Relaxed crystal structures

Y4Ni2GaGe4 (C2/m), relaxed in r2SCAN:
{"group": "C2/m", "cell": {"a": 15.323, "b": 4.217, "c": 6.925, "beta": 107.99}, "sites": [["Y", "4i", 0.3485, 0, 0.0589], ["Y", "4i", 0.4088, 0, 0.6132], ["Ni", "4i", 0.2146, 0, 0.6519], ["Ga", "2a", 0, 0, 0], ["Ge", "4i", 0.0629, 0, 0.6662], ["Ge", "4i", 0.2073, 0, 0.2806]]}

Y2Hf3Ge4 (Pnma), relaxed in r2SCAN:
{"group": "Pnma", "cell": {"a": 7.273, "b": 13.809, "c": 7.348}, "sites": [["Y", "8d", -0.0084, 0.0963, 0.1762], ["Hf", "8d", 0.349, 0.8749, 0.167], ["Hf", "4c", 0.3228, 0.25, -0.0032], ["Ge", "4c", 0.1847, 0.25, 0.3598], ["Ge", "4c", 0.9499, 0.25, 0.8737], ["Ge", "8d", 0.1874, 0.9567, 0.4595]]}

Lu2Y2Ge3 (I213), relaxed in r2SCAN:
{"group": "I2_13", "cell": {"a": 8.719}, "sites": [["Y", "8a", 0.0657, 0.0657, 0.0657], ["Lu", "8a", 0.3156, 0.3156, 0.3156], ["Ge", "12b", 0.3772, 0, 0.25]]}

Y3ThGe3 (R3c), relaxed in r2SCAN:
{"group": "R3c", "cell": {"a": 12.612, "c": 7.747}, "sites": [["Th", "6a", 0, 0, 0.132], ["Y", "18b", 0.878, 0.2514, 0.6129], ["Ge", "18b", 0.8315, 0.0414, 0.4068]]}

Y2ScHf2Ge4 (P21/c), relaxed in r2SCAN:
{"group": "P2_1/c", "cell": {"a": 7.429, "b": 7.395, "c": 7.239, "beta": 110.74}, "sites": [["Y", "4e", 0.3076, 0.1737, 0.4379], ["Sc", "2a", 0, 0, 0], ["Hf", "4e", 0.2509, 0.6698, 0.2564], ["Ge", "4e", 0.0063, 0.1331, 0.6366], ["Ge", "4e", 0.4176, 0.5406, 0.6571]]}

Y2HfTa2Ge4 (P21/c), relaxed in r2SCAN:
{"group": "P2_1/c", "cell": {"a": 7.196, "b": 7.197, "c": 7.072, "beta": 109.69}, "sites": [["Y", "4e", 0.3163, 0.1703, 0.4408], ["Hf", "2a", 0, 0, 0], ["Ta", "4e", 0.2449, 0.6738, 0.2544], ["Ge", "4e", 0.0079, 0.1316, 0.6317], ["Ge", "4e", 0.4153, 0.5382, 0.6412]]}

Y2HfMo2Ge4 (P21/c), relaxed in r2SCAN:
{"group": "P2_1/c", "cell": {"a": 7.088, "b": 7.12, "c": 6.999, "beta": 109.85}, "sites": [["Y", "4e", 0.3145, 0.1716, 0.4427], ["Hf", "2a", 0, 0, 0], ["Mo", "4e", 0.2456, 0.667, 0.2532], ["Ge", "4e", 0.0006, 0.1326, 0.6291], ["Ge", "4e", 0.4152, 0.5426, 0.6417]]}

Y3Hf2Ge3 (P63/mcm), relaxed in r2SCAN:
{"group": "P6_3/mcm", "cell": {"a": 8.342, "c": 5.912}, "sites": [["Hf", "4d", "1/3", "2/3", 0], ["Y", "6g", 0.2468, 0, 0.25], ["Ge", "6g", 0.6022, 0, 0.25]]}

Y2Ta2WGe4 (P21/c), relaxed in r2SCAN:
{"group": "P2_1/c", "cell": {"a": 7.076, "b": 7.071, "c": 6.956, "beta": 109.53}, "sites": [["Y", "4e", 0.3113, 0.1714, 0.4422], ["W", "2a", 0, 0, 0], ["Ta", "4e", 0.2448, 0.6721, 0.2543], ["Ge", "4e", 0.007, 0.1312, 0.635], ["Ge", "4e", 0.414, 0.5396, 0.6446]]}

Y2HfTa2Ge4 (P21), relaxed in r2SCAN:
{"group": "P2_1", "cell": {"a": 7.199, "b": 7.199, "c": 7.041, "beta": 109.17}, "sites": [["Y", "2a", 0.313, 0.171, 0.1901], ["Y", "2a", 0.6894, 0.8292, 0.3131], ["Ta", "2a", -0.0019, 0.0006, 0.7452], ["Hf", "2a", 0.2473, 0.6752, 0.0038], ["Ta", "2a", 0.7591, 0.3232, 0.4997], ["Ge", "2a", 0.0106, 0.1313, 0.3859], ["Ge", "2a", 0.9895, 0.8685, 0.1154], ["Ge", "2a", 0.418, 0.537, 0.3967], ["Ge", "2a", 0.5903, 0.4663, 0.1151]]}

Y2HfTa2Ge4 (P41), relaxed in r2SCAN:
{"group": "P4_1", "cell": {"a": 7.212, "c": 13.267}, "sites": [["Y", "4a", 0.004, 0.8433, 0.215], ["Y", "4a", 0.3355, 0.5009, 0.7758], ["Ta", "4a", 0.1725, 0.6683, -0.0053], ["Hf", "4a", 0.1565, 0.4967, 0.372], ["Ta", "4a", 0.9855, 0.6582, 0.6197], ["Ge", "4a", 0.2981, 0.5372, 0.1772], ["Ge", "4a", 0.038, 0.7944, 0.8113], ["Ge", "4a", 0.3711, 0.8079, 0.3197], ["Ge", "4a", 0.2953, 0.8655, 0.6745]]}

Y2Ta3Ge4 (P41212), relaxed in r2SCAN:
{"group": "P4_12_12", "cell": {"a": 7.124, "c": 13.195}, "sites": [["Y", "8b", 0.0023, 0.3382, 0.2208], ["Ta", "4a", 0.1685, 0.1685, 0], ["Ta", "8b", 0.1578, 0.9914, 0.3779], ["Ge", "8b", 0.2951, 0.0369, 0.1842], ["Ge", "8b", 0.3694, 0.2993, 0.3227]]}
